Relaxed structures from a DFT study of the aqueous cleavage of the B-F bond of [B(OH)2F-F]⁻ by water (helped by HF); 3 further explicit waters

They can include metastable forms and fragments. Learned potentials proposed many of the starting structures.

The reactants' complex (1 B, 3 F, 11 H and 6 O atoms, charge -1, singlet), relaxed in B3LYP-D4 in a continuum of water:
21
pbc="F F F"
O -0.039 1.278 1.416
B 1.308 1.273 0.937
O 1.521 0.326 -0.242
F 2.238 0.843 1.918
F 1.65 2.561 0.476
O -0.73 -2.046 -1.787
F 0.997 -2.008 0.214
O -1.831 2.047 -0.491
O -0.177 0.636 -2.185
O -0.707 -1.329 2.093
H -0.316 0.386 1.731
H 0.904 0.525 -1.028
H -0.073 -2.124 -1.047
H -0.879 1.134 -1.699
H 1.345 -0.686 -0.016
H -2.682 1.628 -0.294
H -1.234 1.785 0.258
H -0.466 -0.308 -2.163
H -0.408 -2.643 -2.478
H -0.36 -1.595 2.957
H -0.06 -1.686 1.429

The products' complex (1 B, 3 F, 11 H and 6 O atoms, charge -1, singlet), relaxed in B3LYP-D4 in a continuum of water:
21
pbc="F F F"
O 0.718 0.731 -1.475
B 0.845 -0.725 -1.553
O 0.041 -1.235 -2.615
F 2.228 -1.034 -1.66
F 2.04 1.847 0.158
O 1.512 -0.265 1.867
F -1.904 -0.914 0.399
O 0.407 -1.383 -0.232
O -1.089 0.061 2.716
O -1.901 1.275 -1.04
H -0.229 1.013 -1.364
H 0.037 -2.203 -2.634
H 1.788 0.569 1.432
H 0.636 -0.06 2.279
H 0.917 -1.024 0.568
H -0.603 -1.225 0.002
H 1.456 1.358 -0.578
H -1.382 0.983 2.779
H -1.475 -0.276 1.865
H -2.034 2.034 -0.453
H -2.007 0.474 -0.46

An intermediate (1 B, 3 F, 11 H and 6 O atoms, charge -1, singlet), relaxed in B3LYP-D4 in a continuum of water:
21
pbc="F F F"
O 1.584 -1.106 0.76
B 1.317 -2.037 -0.192
O 0.955 -1.853 -1.476
F 1.427 -3.332 0.222
F -2.455 -1.172 -0.132
O -1 -0.698 2.156
F -2.062 0.836 -1.192
O -0.979 1.914 1.07
O 0.408 0.634 -2.21
O 1.529 1.518 0.165
H 1.591 -0.153 0.478
H 0.781 -0.906 -1.758
H -1.549 -0.974 1.391
H -0.09 -0.915 1.879
H -2.285 -0.248 -0.642
H -1.422 1.656 0.23
H -1.014 1.085 1.6
H -0.527 0.734 -1.908
H 0.924 1.107 -1.522
H 2.207 2.115 0.515
H 0.661 1.795 0.566
